Relaxed crystal structures

AgCuGeTe3 (Cc), relaxed in r2SCAN+rVV10:
{"group": "Cc", "cell": {"a": 7.494, "b": 12.926, "c": 7.549, "beta": 110.98}, "sites": [["Ag", "4a", 0.356, 0.2481, 0.614], ["Cu", "4a", 0.3667, 0.4175, 0.13], ["Ge", "4a", 0.3449, 0.0841, 0.1041], ["Te", "4a", 0.9978, 0.4225, 0.9893], ["Te", "4a", 0.9739, 0.0737, 0.9899], ["Te", "4a", 0.4637, 0.2533, 0.0032]]}
